Relaxed point defects in HfTi2N3 (C2/m)

Each is one defect in a periodic cell, named by the atoms that it adds and removes. Nearby atoms may have rearranged, and its site needn't be the most stable one. Unless it was free, the lattice is the bulk crystal's, which may come from another functional.

One interstitial H atom (HHf8N24Ti16), relaxed in r2SCAN with the lattice free:
49
Lattice="-5.3016 -1.5421 -5.9703 6.7306 -4.638 -0.0076 -8.1578 -1.5473 5.9912" pbc="T T T"
N -1.037 -4.65 -4.963
Ti 1.024 -4.644 -4.368
Ti -5.684 -3.083 -4.382
N -3.531 -3.074 -3.942
Ti -1.323 -6.189 -3.437
Ti -1.303 -3.099 -3.446
N -6.01 -4.628 -2.986
N 0.711 -3.1 -2.981
N -6.029 -1.549 -2.976
Ti -3.986 -4.632 -2.533
Ti -4.011 -1.557 -2.52
N -1.757 -1.541 -2.056
N -1.765 -4.647 -2.021
N -8.491 -3.088 -2.013
Ti 0.391 -4.64 -1.584
Ti -6.34 -3.097 -1.585
N -4.305 -6.183 -1.135
N 2.465 -4.643 -1.012
N -4.261 -3.107 -1.006
Hf -2.094 -6.187 -0.49
Hf -8.789 -4.646 -0.522
Hf 4.663 -4.645 -0.545
Hf -2.062 -3.086 -0.53
N -6.717 -7.722 0.008
N -6.711 -4.658 0.009
N 0.01 -3.081 -0.004
N -6.736 -1.554 0.009
Hf -4.632 -4.673 0.534
Hf -11.368 -3.064 0.545
Hf 2.084 -3.081 0.518
Hf -4.658 -1.556 0.528
H -3.514 -6.189 0.83
N -2.377 -4.527 1.043
N -2.466 -1.536 1.019
N -9.106 -3.211 1.053
Ti -0.376 -4.614 1.593
Ti -7.104 -3.121 1.61
N 1.768 -4.64 2.022
N -4.959 -3.113 2.038
N -5.1 -6.189 2.123
Ti -2.738 -6.189 2.489
Ti -2.728 -3.075 2.517
N -7.445 -1.551 2.973
Ti -5.43 -4.641 3.468
Ti -5.408 -1.555 3.458
N -3.184 -4.647 3.928
Ti -1.021 -4.646 4.362
Ti -7.758 -3.091 4.396
N -5.682 -3.081 4.97
